Relaxed structures: P-6m2 WC(10-10) on Fm-3m Co2MnAl(100)

2 cells of WC(10-10) on 1 of Co2MnAl(100), with [1-21-3] along [011]; the film is strained by −0.4% and −2.8% in the plane and +1.0% along its normal. The learned potential PET-MAD placed the film on the substrate, for up to three pairs of terminations. DFT then relaxed up to 6 Å on each side of the interface, with the rest of the substrate held and the rest of the film rigid, and the same atoms of each slab alone.

The interface (5 Al, 10 C, 10 Co, 5 Mn and 10 W atoms), relaxed in r2SCAN+rVV10:
40
Lattice="3.992 0 0 0 3.992 0 0 0 38.4" pbc="T T F"
Co 1.996 0 6.599
Co 0 1.996 6.599
Mn 0 0 8.01
Al 1.996 1.996 8.01
Co 1.996 0 9.422
Co 0 1.996 9.422
Al 0 0 10.833
Mn 1.996 1.996 10.833
Co 1.996 0 12.244
Co 0 1.996 12.244
Mn 0 0 13.656
Al 1.996 1.996 13.656
Co 1.996 0.001 15.063
Co 0 1.996 15.063
Al 0.001 0.001 16.437
Mn 1.997 1.997 16.469
Co 1.997 0.001 17.874
Co 0.001 1.997 17.874
Mn 0.002 0.002 19.327
Al 1.998 1.998 19.322
C 0.975 0.975 20.933
C 3.022 3.022 20.933
W 3.001 0.996 21.762
W 0.996 3.002 21.762
C 1.998 0.003 23.441
C 0.003 1.999 23.441
W 0.003 0.003 24.296
W 1.999 1.999 24.302
C 1.001 1 25.982
C 2.997 2.996 25.982
W 2.996 1.003 26.838
W 1 2.999 26.838
C 1.995 0.002 28.521
C 3.991 1.998 28.521
W 0 0.005 29.388
W 1.996 2.002 29.388
C 0.997 1.003 31.091
C 2.993 2.999 31.091
W 2.995 1.005 31.853
W 0.999 3.001 31.853

The strained slab of P-6m2 WC(10-10) alone (10 C and 10 W atoms), relaxed in r2SCAN+rVV10:
20
Lattice="3.992 0 0 0 3.992 0 0 0 24" pbc="T T F"
C 0.994 1.001 6.614
C 2.99 2.996 6.614
W 2.99 1 7.254
W 0.994 2.996 7.254
C 1.992 0.003 8.962
C 3.988 1.998 8.962
W 3.988 0.003 9.815
W 1.992 1.998 9.815
C 0.995 0.999 11.504
C 2.991 2.995 11.504
W 2.989 1.002 12.36
W 0.993 2.998 12.36
C 1.988 0.002 14.043
C 3.984 1.998 14.043
W 3.986 0.005 14.91
W 1.99 2.001 14.91
C 0.99 1.002 16.613
C 2.986 2.998 16.613
W 2.988 1.004 17.376
W 0.992 3 17.376

The interface (5 Al, 10 C, 10 Co, 5 Mn and 10 W atoms), relaxed in r2SCAN+rVV10:
40
Lattice="3.992 0 0 0 3.992 0 0 0 38.4" pbc="T T F"
Al 0 0 6.661
Mn 1.996 1.996 6.661
Co 1.996 0 8.073
Co 0 1.996 8.073
Mn 0 0 9.484
Al 1.996 1.996 9.484
Co 1.996 0 10.896
Co 0 1.996 10.896
Al 0 0 12.307
Mn 1.996 1.996 12.307
Co 1.996 0 13.718
Co 0 1.996 13.718
Mn 3.992 0 15.119
Al 1.996 1.996 15.12
Co 1.995 0 16.544
Co 3.991 1.996 16.544
Al 3.991 0 17.933
Mn 1.995 1.996 17.919
Co 1.994 0 19.425
Co 3.99 1.996 19.425
C 2.988 1.002 20.801
C 1 2.99 20.801
W 0.995 0.998 21.655
W 2.992 2.995 21.655
C 3.989 0 23.333
C 1.993 1.996 23.332
W 1.993 0 24.199
W 3.989 1.996 24.199
C 2.992 0.997 25.883
C 0.996 2.993 25.883
W 0.994 1 26.739
W 2.99 2.996 26.739
C 3.986 0 28.422
C 1.99 1.996 28.422
W 1.991 0.003 29.289
W 3.987 1.999 29.289
C 2.987 1 30.992
C 0.991 2.996 30.992
W 0.993 1.002 31.755
W 2.99 2.998 31.755
